Relaxed structures: LaScO3/Y0.5Bi0.5ScO3 on GdScO3(001)

Each layer is strained to the substrate's lattice, and an alloy is one ordered cell. In a superlattice, the layers' middles were held while the interfaces relaxed.

Bulk Y0.5Bi0.5ScO3, strained in its (001) plane, started from a⁻a⁻c⁻ tilts (Y0.5Bi0.5ScO3), relaxed in r2SCAN:
{"group": "P2/c", "cell": {"a": 5.601, "b": 5.601, "c": 8.126, "beta": 90.01}, "sites": [["Bi", "2f", 0.5, 0.0374, 0.25], ["O", "2e", 0, 0.1336, 0.75], ["O", "2f", 0.5, 0.3863, 0.75], ["O", "4g", 0.2442, 0.2554, 0.0739], ["O", "4g", 0.2444, 0.2552, 0.4261], ["Sc", "2a", 0, 0, 0], ["Sc", "2b", 0.5, 0.5, 0], ["Y", "2e", 0, 0.4723, 0.25]]}

A superlattice of the two layers (6 Bi, 11 La, 72 O, 24 Sc and 7 Y atoms), relaxed in r2SCAN:
120
Lattice="5.601 0 0 0 5.601 0 0 0 48.7594" pbc="T T T"
Sc 2.839 2.83 0.001
O 3.952 1.148 0.467
O 4.5 3.93 0.479
O 0.528 0.144 2.058
La 5.544 2.569 2.101
O 2.282 2.942 2.056
La 2.862 5.395 2.068
O 3.94 1.134 3.721
O 4.465 3.932 3.724
Sc 2.801 2.802 4.133
Sc 0.001 5.595 4.132
O 1.137 1.666 4.551
O 1.662 4.464 4.559
La 2.741 0.212 6.198
O 3.317 2.661 6.198
La 0.06 3.012 6.199
O 5.085 5.462 6.199
O 1.139 1.665 7.838
O 1.662 4.465 7.838
Sc 0 0 8.263
Sc 2.8 2.8 8.263
O 3.939 1.136 8.688
O 4.462 3.936 8.688
O 0.519 0.14 10.329
La 5.54 2.589 10.329
O 2.281 2.94 10.329
La 2.862 5.389 10.329
O 3.939 1.136 11.969
O 4.462 3.936 11.969
Sc 0 0 12.395
Sc 2.8 2.8 12.395
O 1.139 1.665 12.82
O 1.662 4.465 12.82
La 2.739 0.212 14.46
O 3.32 2.661 14.46
La 0.061 3.012 14.46
O 5.082 5.461 14.46
O 1.137 1.666 16.11
O 1.658 4.462 16.095
Sc 2.799 2.804 16.53
Sc 0 5.597 16.53
O 4.461 3.936 16.946
O 3.938 1.136 16.953
O 0.527 0.13 18.6
La 5.541 2.58 18.575
O 2.283 2.959 18.607
La 2.864 5.398 18.605
O 3.969 1.154 20.196
O 4.51 3.914 20.239
Sc 5.595 0.008 20.681
Sc 2.82 2.812 20.675
O 1.188 1.635 21.107
O 1.718 4.513 21.168
Y 2.697 0.292 22.699
O 3.355 2.514 22.7
La 0.06 3.049 22.658
O 4.898 5.43 22.701
O 1.156 1.626 24.193
O 1.702 4.492 24.176
Sc 0.011 0.012 24.729
Sc 2.779 2.78 24.703
O 3.851 1.046 25.201
O 4.499 3.89 25.194
O 0.706 0.151 26.727
Bi 5.514 2.591 26.704
O 2.152 3.105 26.717
Y 2.879 5.313 26.729
O 4.469 3.929 28.168
O 3.835 1.056 28.252
Sc 5.6 0.002 28.727
Sc 2.796 2.8 28.724
O 1.753 4.54 29.212
O 1.119 1.677 29.266
Y 2.727 0.29 30.731
O 3.444 2.506 30.73
Bi 0.084 3.022 30.734
O 4.895 5.43 30.731
O 1.119 1.681 32.203
O 1.759 4.544 32.258
Sc 0 0 32.737
Sc 2.8 2.8 32.737
O 3.842 1.057 33.216
O 4.482 3.92 33.271
O 0.704 0.168 34.74
Bi 5.519 2.578 34.74
O 2.156 3.097 34.74
Y 2.873 5.311 34.74
O 4.482 3.92 36.209
O 3.842 1.057 36.264
Sc 0 0 36.743
Sc 2.8 2.8 36.743
O 1.759 4.544 37.222
O 1.119 1.681 37.277
Y 2.728 0.29 38.746
O 3.445 2.504 38.746
Bi 0.082 3.023 38.746
O 4.897 5.433 38.746
O 1.119 1.679 40.211
O 1.76 4.544 40.269
Sc 0.001 0 40.748
Sc 2.797 2.8 40.748
O 3.843 1.058 41.227
O 4.482 3.919 41.279
Y 2.874 5.311 42.75
O 0.705 0.169 42.751
Bi 5.509 2.578 42.751
O 2.15 3.096 42.75
O 4.471 3.927 44.208
O 3.839 1.059 44.272
Sc 2.794 2.804 44.752
Sc 5.598 5.596 44.752
O 1.756 4.543 45.239
O 1.121 1.674 45.311
Y 2.717 0.297 46.747
O 3.449 2.505 46.747
O 4.892 5.437 46.744
Bi 0.078 3.001 46.796
O 1.149 1.679 48.278
O 1.77 4.562 48.31
Sc 5.584 5.587 48.73
